Relaxed structures from a DFT study of F on O's site in amorphous In-Ga-Zn oxide (In:Ga:Zn = 5:1:3)

They can include metastable forms and reference structures, such as a clean host or a free molecule. Learned potentials proposed many of the starting structures, and made any amorphous part.

A periodic cell (FGa8In40O95Zn24, charge +1), relaxed in r2SCAN:
168
Lattice="12.8931 0 0 0 12.8931 0 0 0 12.8931" pbc="T T T"
In 1.111 10.521 0.006
O 3.879 4.09 0.111
In 9.767 8.411 0.112
In 5.596 10.29 0.196
O 11.472 1.348 0.393
O 1.458 2.598 0.474
Zn 2.693 5.601 0.542
O 8.773 12.519 0.614
Zn 0.221 4.107 0.707
In 6.337 6.624 0.68
O 4.254 6.989 0.675
O 4.722 12.076 0.695
O 1.968 12.272 0.781
O 6.006 1.939 1.098
O 0.119 9.198 1.132
O 8.239 7.203 1.199
Zn 7.934 1.334 1.287
O 9.361 2.722 1.312
O 7.026 4.663 1.334
In 3.338 2.373 1.382
In 9.206 4.888 1.441
O 0.988 5.738 1.443
O 7.177 10.1 1.536
Zn 0.839 7.588 1.837
O 4.478 9.625 1.851
O 10.563 6.361 2.043
O 9.933 9.358 2.06
In 8.813 11.237 2.253
In 11.086 1.776 2.442
Ga 4.166 7.853 2.387
In 3.595 11.857 2.371
O 12.157 3.726 2.455
Zn 11.795 9.534 2.595
O 3.756 0.991 2.894
O 2.599 3.66 2.873
O 5.521 6.611 2.935
O 2.433 7.826 2.933
O 7.329 0.808 3.131
Zn 5.579 1.563 3.115
O 0.11 1.143 3.241
In 9.1 7.54 3.184
O 10.003 12.8 3.209
In 12.05 5.716 3.327
In 6.685 4.886 3.398
In 6.194 9.839 3.383
O 12.472 7.813 3.48
O 8.695 5.283 3.585
In 0.845 3.087 3.739
O 2.261 11.207 3.873
O 5.405 3.379 3.95
O 5.172 11.602 3.996
O 10.157 2.389 4.224
Zn 3.682 4.319 4.213
O 4.581 8.693 4.248
O 11.958 10.725 4.182
O 8.066 10.824 4.219
Ga 8.609 1.391 4.267
O 7.283 8.163 4.345
Zn 2.733 9.375 4.293
In 0.481 12.391 4.445
O 0.898 5.293 4.561
Zn 2.054 6.796 4.564
Ga 5.485 7.215 4.961
O 10.047 8.224 5.022
In 10.249 11.889 5.106
O 11.196 5.226 5.248
O 3.804 6.093 5.202
Zn 6.736 12.18 5.242
O 7.746 2.853 5.322
In 9.454 4.108 5.262
In 12.212 8.714 5.348
In 3.658 12.114 5.442
O 6.474 5.6 5.466
O 1.502 8.455 5.511
O 8.476 0.213 5.72
O 1.925 0.276 5.82
In 8.296 9.343 5.842
O 0.702 2.96 5.863
O 11.89 0.03 6.026
O 3.681 3.536 6.112
In 5.881 3.571 6.102
O 5.226 0.36 6.186
Zn 10.155 6.776 6.385
Zn 2.39 2.078 6.466
In 0.117 5.207 6.555
O 3.62 10.317 6.563
In 11.976 2.057 6.753
O 5.676 7.959 6.759
O 6.756 10.704 6.768
O 9.589 10.788 6.78
Ga 3.566 5.267 6.891
O 12.594 10.068 6.917
Zn 8.255 1.691 7.023
O 8.979 5.328 7.018
O 12.012 7.133 6.997
O 10.012 2.654 7.065
Ga 5.243 9.705 7.235
In 7.148 6.444 7.344
In 1.739 9.508 7.273
O 8.619 8.037 7.497
O 1.97 5.751 7.572
O 6.391 2.381 7.723
Zn 12.702 12.009 7.651
O 5.194 5.145 7.789
Ga 5.034 1.066 7.864
Zn 10.92 10.098 7.961
Zn 8.137 11.703 7.982
O 12.177 4.027 8.116
O 3.256 1.5 8.151
O 12.745 1.125 8.508
O 1.482 11.322 8.531
In 9.967 4.118 8.602
O 8.601 0.649 8.675
Zn 11.602 7.247 8.884
O 2.236 8.424 8.939
O 4.965 9.839 9.113
O 11.367 11.648 9.143
In 1.929 0.351 9.236
O 5.844 0.377 9.341
In 10.629 0.676 9.373
O 6.888 6.86 9.399
O 10.808 8.916 9.444
O 8.002 4.058 9.529
In 8.713 8.668 9.52
O 8.075 10.636 9.623
In 2.057 6.343 9.657
In 7.091 2.103 9.79
O 10.302 5.858 9.797
Zn 5.421 8.122 9.775
In 5.434 5.181 9.872
In 0.089 3.265 9.965
Zn 5.393 11.544 9.96
O 10.786 2.675 10.119
O 2.023 4.232 10.057
O -0.001 6.584 10.115
In 2.462 10.099 10.1
O 4.097 6.769 10.295
O 3.325 12.021 10.38
O 5.211 3.24 10.564
Zn 11.599 10.461 10.734
O 1.313 1.608 10.801
In 8.333 5.752 10.824
O 0.46 9.515 11.091
O 9.82 0.353 11.247
In 3.109 2.969 11.243
Ga 11.254 5.608 11.437
O 8.631 7.768 11.363
In 8.46 11.644 11.446
Ga 0.225 7.736 11.596
O 6.382 11.75 11.675
O 7.643 2.176 11.823
O 12.362 4.202 11.802
O 6.454 5.481 11.774
F 5.808 8.573 11.852
O 1.867 6.954 11.951
Zn 3.552 7.908 12
In 9.854 2.455 12.077
O 3.134 9.818 12.094
O 10.089 10.382 12.09
O 9.661 4.757 12.232
O 12.566 11.927 12.153
Zn 3.324 12.443 12.231
O 3.912 1.405 12.336
O 11.471 7.259 12.3
Zn 5.768 0.549 12.638
In 6.069 3.541 12.633
In 0.568 0.865 12.746
Zn 10.755 12.39 12.807

A periodic cell (FGa8In40O95Zn24, charge +1), relaxed in HSE06:
168
Lattice="12.8931 0 0 0 12.8931 0 0 0 12.8931" pbc="T T T"
In 1.054 10.531 0.035
O 3.882 4.067 0.113
In 9.737 8.41 0.095
In 5.671 10.307 0.228
O 11.472 1.369 0.398
O 1.427 2.595 0.473
Zn 2.706 5.611 0.503
O 8.787 12.499 0.621
Zn 0.211 4.118 0.727
In 6.337 6.591 0.684
O 4.272 6.989 0.665
O 4.696 12.039 0.675
O 1.937 12.279 0.778
O 6.051 1.92 1.051
O 8.223 7.21 1.191
O 0.125 9.187 1.161
Zn 7.962 1.321 1.286
O 9.372 2.73 1.292
O 7.022 4.656 1.344
In 3.286 2.385 1.37
In 9.195 4.876 1.449
O 1.02 5.735 1.428
O 7.211 10.109 1.563
O 4.535 9.595 1.835
Zn 0.848 7.572 1.86
O 9.934 9.34 2.05
O 10.545 6.334 2.072
In 8.841 11.228 2.267
In 11.088 1.782 2.443
Ga 4.184 7.847 2.384
In 3.596 11.882 2.364
O 12.157 3.737 2.484
Zn 11.789 9.51 2.613
O 3.785 1.007 2.831
O 2.584 3.622 2.911
O 5.524 6.603 2.933
O 2.455 7.821 2.936
O 7.338 0.83 3.13
Zn 5.594 1.601 3.066
In 9.093 7.539 3.173
O 10.034 12.774 3.199
O 0.094 1.155 3.262
In 6.683 4.903 3.409
In 12.025 5.711 3.365
In 6.201 9.838 3.389
O 12.476 7.791 3.505
O 8.683 5.274 3.592
In 0.826 3.092 3.762
O 2.274 11.211 3.846
O 5.431 3.389 3.961
O 5.163 11.599 3.979
O 10.12 2.403 4.185
Zn 3.692 4.295 4.222
O 4.596 8.692 4.242
O 11.98 10.723 4.191
O 8.059 10.821 4.21
Ga 8.586 1.412 4.282
O 7.298 8.166 4.335
Zn 2.739 9.375 4.271
In 0.493 12.394 4.431
O 0.882 5.3 4.586
Zn 2.053 6.798 4.571
Ga 5.476 7.214 4.971
O 10.056 8.216 5.011
In 10.275 11.912 5.101
O 3.802 6.084 5.205
Zn 6.746 12.167 5.245
In 9.453 4.106 5.268
O 11.194 5.204 5.266
O 7.752 2.86 5.357
In 12.23 8.712 5.358
In 3.673 12.095 5.439
O 6.471 5.604 5.478
O 1.516 8.472 5.514
O 8.494 0.218 5.711
O 1.958 0.277 5.766
In 8.316 9.343 5.824
O 0.704 2.953 5.875
O 11.91 0.037 6.013
O 3.701 3.53 6.121
In 5.891 3.585 6.12
O 5.229 0.315 6.214
Zn 10.161 6.768 6.368
Zn 2.406 2.066 6.455
In 0.123 5.204 6.576
O 3.636 10.317 6.563
O 6.784 10.691 6.744
O 9.612 10.785 6.744
In 12.001 2.049 6.781
O 5.679 7.954 6.753
Ga 3.571 5.259 6.894
O 12.613 10.051 6.923
Zn 8.28 1.693 7.027
O 8.983 5.333 7.019
O 12.014 7.12 6.993
O 10.047 2.666 7.055
Ga 5.27 9.708 7.223
In 7.155 6.453 7.342
In 1.765 9.519 7.27
O 8.599 8.053 7.497
O 1.98 5.74 7.588
O 6.383 2.373 7.721
Zn 12.685 12.003 7.657
O 5.189 5.138 7.797
Ga 5.037 1.055 7.872
Zn 10.927 10.092 7.946
Zn 8.173 11.692 7.97
O 3.253 1.475 8.145
O 12.203 4.021 8.14
O 12.733 1.083 8.504
O 1.47 11.336 8.527
In 9.988 4.112 8.6
O 8.621 0.655 8.668
Zn 11.603 7.237 8.887
O 2.231 8.456 8.949
O 5.045 9.845 9.083
O 11.339 11.643 9.141
In 1.923 0.356 9.239
O 5.834 0.395 9.367
In 10.634 0.673 9.391
O 6.872 6.832 9.389
O 10.79 8.903 9.418
O 8.04 4.043 9.514
In 8.711 8.676 9.514
O 8.118 10.645 9.618
In 2.061 6.361 9.663
In 7.096 2.114 9.776
O 10.308 5.841 9.802
Zn 5.403 8.122 9.758
In 5.413 5.196 9.877
In 0.097 3.309 10.007
Zn 5.365 11.549 9.967
O 10.808 2.667 10.128
O 2.029 4.249 10.099
O 0.016 6.601 10.109
In 2.339 10.118 10.129
O 4.088 6.775 10.291
O 3.294 12.002 10.372
O 5.212 3.258 10.565
Zn 11.542 10.442 10.726
O 1.301 1.62 10.789
In 8.323 5.739 10.8
O 0.395 9.521 11.109
O 9.806 0.36 11.249
In 3.127 2.964 11.237
O 8.623 7.752 11.335
In 8.463 11.651 11.436
Ga 11.217 5.615 11.459
Ga 0.213 7.733 11.596
O 6.394 11.747 11.68
O 7.668 2.219 11.784
O 12.345 4.232 11.816
O 6.459 5.472 11.774
F 5.755 8.639 11.829
O 1.866 6.98 11.942
Zn 3.534 7.959 12.03
In 9.846 2.471 12.065
O 3.012 9.842 12.1
O 10.049 10.359 12.077
O 9.637 4.772 12.239
O 12.541 11.94 12.176
Zn 3.292 12.41 12.23
O 3.877 1.391 12.334
O 11.453 7.267 12.298
Zn 5.721 0.537 12.628
In 6.087 3.533 12.621
In 0.553 0.87 12.737
Zn 10.74 12.419 12.816

A periodic cell (FGa8In40O95Zn24, charge -1), relaxed in r2SCAN:
168
Lattice="12.8931 0 0 0 12.8931 0 0 0 12.8931" pbc="T T T"
In 9.747 8.47 0.106
In 6.055 10.272 0.078
O 3.855 4.075 0.158
O 11.465 1.367 0.409
O 1.454 2.585 0.545
O 4.948 11.997 0.508
Zn 2.7 5.596 0.58
Zn 0.213 4.087 0.745
In 6.34 6.687 0.671
O 4.223 6.947 0.737
O 8.683 12.581 0.672
O 2.05 12.202 0.758
O 0.145 9.155 1.118
O 5.876 2.012 1.171
O 8.266 7.209 1.212
Zn 7.871 1.425 1.29
In 3.37 2.305 1.439
O 9.379 2.77 1.415
O 7.015 4.737 1.4
In 9.196 4.92 1.484
O 1.005 5.711 1.495
O 4.683 9.609 1.728
O 7.374 10.002 1.658
Zn 0.881 7.571 1.849
O 10.581 6.351 2.113
O 10.025 9.338 2.075
In 3.761 11.708 2.208
In 8.943 11.252 2.26
Ga 4.203 7.909 2.394
In 11.06 1.769 2.481
O 12.163 3.718 2.507
Zn 11.872 9.51 2.615
O 3.788 0.829 2.883
O 2.465 7.886 2.941
O 2.637 3.561 2.95
O 5.517 6.642 3.001
O 7.338 0.918 3.164
O 0.108 1.131 3.234
In 9.133 7.568 3.201
O 10.118 12.786 3.202
Zn 5.53 1.539 3.308
In 12.075 5.707 3.373
In 6.296 9.794 3.411
In 6.672 4.924 3.464
O 12.536 7.792 3.527
O 8.69 5.296 3.646
In 0.847 3.056 3.767
O 2.336 11.212 3.764
O 5.278 11.561 3.908
O 5.409 3.404 4.029
O 4.608 8.73 4.239
O 12.009 10.698 4.202
O 8.249 10.855 4.237
O 10.134 2.404 4.288
Zn 3.679 4.345 4.257
Ga 8.544 1.497 4.359
O 7.339 8.155 4.387
Zn 2.771 9.424 4.355
In 0.492 12.363 4.412
O 0.931 5.29 4.598
Zn 2.032 6.84 4.553
Ga 5.444 7.228 5.007
O 10.091 8.215 5.061
In 10.21 11.912 5.132
O 3.769 6.117 5.237
In 3.696 12.201 5.236
Zn 6.773 12.178 5.168
In 9.458 4.142 5.319
O 11.219 5.225 5.294
In 12.226 8.729 5.388
O 7.73 2.907 5.465
O 6.439 5.611 5.523
O 1.516 8.489 5.535
O 1.936 0.271 5.751
O 8.44 0.26 5.752
O 5.204 0.695 5.751
O 0.69 2.95 5.887
In 8.356 9.356 5.866
O 11.893 0.025 6.032
O 3.636 3.55 6.147
In 5.834 3.529 6.21
Zn 10.166 6.792 6.449
Zn 2.388 2.051 6.46
O 3.601 10.41 6.478
O 6.714 10.58 6.529
In 0.122 5.201 6.593
In 11.97 2.04 6.786
O 5.583 7.95 6.807
O 9.548 10.847 6.83
Ga 3.545 5.277 6.925
O 12.024 7.135 7.046
O 12.573 10.078 6.97
Zn 8.231 1.7 7.119
O 10.011 2.64 7.118
O 8.989 5.346 7.065
Ga 5.197 9.763 7.229
In 1.746 9.573 7.278
In 7.132 6.473 7.356
O 8.602 8.047 7.535
Ga 5.064 0.909 7.605
O 1.952 5.738 7.62
Zn 12.693 12.028 7.684
O 5.177 5.077 7.809
O 6.328 2.267 7.873
Zn 10.865 10.159 7.995
Zn 7.773 11.762 8.017
O 3.331 1.389 8.077
O 12.173 4.02 8.148
O 5.837 12.329 8.249
O 12.802 1.128 8.512
In 9.96 4.105 8.647
O 1.485 11.335 8.563
O 8.524 0.706 8.769
Zn 11.588 7.284 8.93
O 2.197 8.417 8.922
O 4.888 9.776 9.126
In 1.965 0.366 9.239
O 11.373 11.684 9.188
In 10.546 0.657 9.435
O 6.858 6.814 9.409
O 10.753 8.941 9.457
O 7.985 4.028 9.561
In 8.649 8.729 9.558
O 7.985 10.674 9.638
In 2.036 6.337 9.702
Zn 5.343 8.048 9.739
O 10.303 5.851 9.825
In 5.447 5.102 9.892
Zn 5.392 11.623 9.943
In 7.127 2.028 9.984
In 0.077 3.228 9.992
O 1.999 4.21 10.101
In 2.536 10.091 10.06
O 10.801 2.654 10.151
O 12.871 6.591 10.166
O 4.067 6.667 10.284
O 3.407 12.041 10.328
O 5.211 3.173 10.657
O 1.307 1.586 10.829
In 8.333 5.742 10.844
Zn 11.527 10.457 10.766
O 6.46 0.134 10.95
O 0.391 9.531 11.068
O 9.714 0.38 11.296
In 3.071 2.966 11.327
O 8.61 7.769 11.373
Ga 11.271 5.632 11.465
In 8.21 11.736 11.508
Ga 0.216 7.774 11.633
O 12.351 4.195 11.839
O 6.45 5.494 11.796
F 5.708 8.323 11.892
O 7.754 2.441 12.004
O 1.864 6.991 11.987
Zn 3.56 7.954 12.087
O 3.025 9.836 12.07
O 10.032 10.446 12.113
In 9.907 2.512 12.157
O 12.54 11.952 12.226
Zn 3.4 12.302 12.204
O 9.687 4.808 12.279
O 11.458 7.284 12.33
O 3.761 1.346 12.403
Zn 5.675 0.735 12.601
In 6.061 3.619 12.726
In 0.594 0.845 12.804
Zn 10.684 12.404 12.783
In 1.076 10.514 12.869

A periodic cell (FGa8In40O95Zn24, charge -1), relaxed in HSE06:
168
Lattice="12.8931 0 0 0 12.8931 0 0 0 12.8931" pbc="T T T"
O 3.879 4.042 0.131
In 9.736 8.47 0.095
In 6.106 10.303 0.079
In 0.924 10.599 0.095
O 11.446 1.413 0.411
Zn 2.761 5.615 0.466
O 4.905 11.969 0.513
O 1.41 2.606 0.554
In 6.347 6.685 0.593
O 8.7 12.567 0.687
Zn 0.203 4.124 0.756
O 4.255 6.941 0.768
O 1.964 12.271 0.812
O 5.95 1.989 1.11
O 8.24 7.228 1.192
O 0.141 9.132 1.171
Zn 7.902 1.41 1.285
O 1.07 5.747 1.34
In 3.297 2.326 1.413
O 9.378 2.791 1.4
O 6.997 4.764 1.38
In 9.18 4.925 1.483
O 4.668 9.558 1.68
O 7.36 10.015 1.685
Zn 0.884 7.538 1.909
O 10.555 6.357 2.127
O 10.01 9.335 2.072
In 3.756 11.748 2.219
In 8.931 11.25 2.274
Ga 4.234 7.885 2.442
In 11.059 1.794 2.481
O 12.159 3.772 2.53
Zn 11.846 9.477 2.657
O 3.813 0.874 2.809
O 2.619 3.555 2.973
O 2.487 7.856 2.966
O 5.509 6.629 3.057
O 7.349 0.921 3.167
Zn 5.551 1.58 3.209
In 9.112 7.585 3.183
O 10.159 12.762 3.178
O 0.089 1.174 3.264
In 6.679 4.942 3.448
In 11.991 5.719 3.448
In 6.29 9.802 3.414
O 8.693 5.269 3.633
O 12.546 7.769 3.563
In 0.825 3.096 3.786
O 2.359 11.218 3.758
O 5.254 11.556 3.892
O 5.444 3.411 4.018
O 4.621 8.737 4.242
O 12.071 10.706 4.204
O 8.194 10.877 4.218
O 10.107 2.418 4.258
Zn 3.703 4.317 4.26
Zn 2.757 9.412 4.314
Ga 8.533 1.505 4.368
O 7.374 8.18 4.361
In 0.521 12.392 4.395
O 0.892 5.304 4.61
Zn 2.038 6.827 4.6
Ga 5.439 7.211 5.01
O 10.125 8.19 5.028
In 10.269 11.949 5.105
Zn 6.792 12.182 5.161
In 9.446 4.136 5.325
O 11.209 5.19 5.337
O 3.774 6.095 5.257
In 3.722 12.149 5.273
In 12.25 8.739 5.413
O 7.739 2.897 5.487
O 6.478 5.622 5.497
O 1.545 8.502 5.554
O 1.978 0.261 5.717
O 8.483 0.259 5.743
O 5.209 0.641 5.78
In 8.394 9.376 5.828
O 0.691 2.949 5.9
O 11.933 0.048 6.018
O 3.659 3.526 6.141
In 5.859 3.525 6.198
Zn 2.4 2.036 6.442
Zn 10.176 6.798 6.446
O 3.654 10.402 6.521
In 0.134 5.19 6.621
O 6.774 10.604 6.565
O 9.694 10.772 6.687
In 11.991 2.042 6.821
O 5.621 7.948 6.776
Ga 3.572 5.246 6.939
O 12.631 10.045 6.996
Zn 8.249 1.684 7.117
O 10.031 2.639 7.12
O 9.003 5.339 7.069
O 12.037 7.113 7.053
In 7.162 6.488 7.32
In 1.813 9.581 7.294
Ga 5.265 9.752 7.255
O 8.621 8.058 7.491
Ga 5.045 0.915 7.615
O 1.977 5.713 7.627
O 5.25 5.015 7.727
Zn 12.67 12.013 7.674
O 6.326 2.247 7.872
Zn 10.88 10.125 7.982
O 3.311 1.388 8.091
Zn 7.66 11.773 8.096
O 12.186 4.008 8.17
O 5.762 12.327 8.293
O 12.783 1.1 8.522
In 9.956 4.094 8.645
O 1.455 11.354 8.561
O 8.516 0.702 8.77
Zn 11.621 7.264 8.947
O 2.236 8.479 8.977
O 5.08 9.727 9.119
In 1.943 0.374 9.242
O 11.347 11.67 9.175
O 6.922 6.811 9.37
O 10.731 8.904 9.436
In 10.528 0.63 9.457
O 7.95 4.038 9.542
In 8.62 8.696 9.523
O 8.146 10.679 9.611
In 2.089 6.338 9.712
Zn 5.25 7.954 9.72
In 5.589 4.991 9.79
O 10.327 5.821 9.831
In 7.135 1.977 9.985
In 0.068 3.246 10.024
O 4.131 6.444 10.017
Zn 5.277 11.585 9.96
O 10.784 2.635 10.145
O 1.971 4.21 10.16
O 0.036 6.61 10.183
In 2.247 10.129 10.17
O 3.317 12 10.348
O 5.237 3.124 10.645
Zn 11.424 10.42 10.741
O 1.288 1.594 10.822
In 8.346 5.749 10.823
O 6.438 0.113 10.94
O 0.312 9.563 11.131
O 9.674 0.365 11.293
In 3.112 2.956 11.287
O 8.618 7.765 11.355
Ga 11.254 5.641 11.489
In 8.185 11.698 11.499
Ga 0.249 7.776 11.649
O 12.307 4.194 11.845
O 6.464 5.477 11.758
O 7.787 2.469 11.95
O 1.985 7.146 11.913
F 5.542 8.337 11.857
In 9.907 2.532 12.149
O 10.015 10.425 12.132
O 2.848 10.024 12.167
O 12.486 12.011 12.244
Zn 3.326 12.262 12.243
O 9.668 4.837 12.287
O 11.476 7.294 12.327
O 3.714 1.333 12.398
Zn 3.503 8.264 12.448
Zn 5.618 0.704 12.58
In 6.091 3.607 12.699
In 0.563 0.889 12.792
Zn 10.637 12.436 12.798
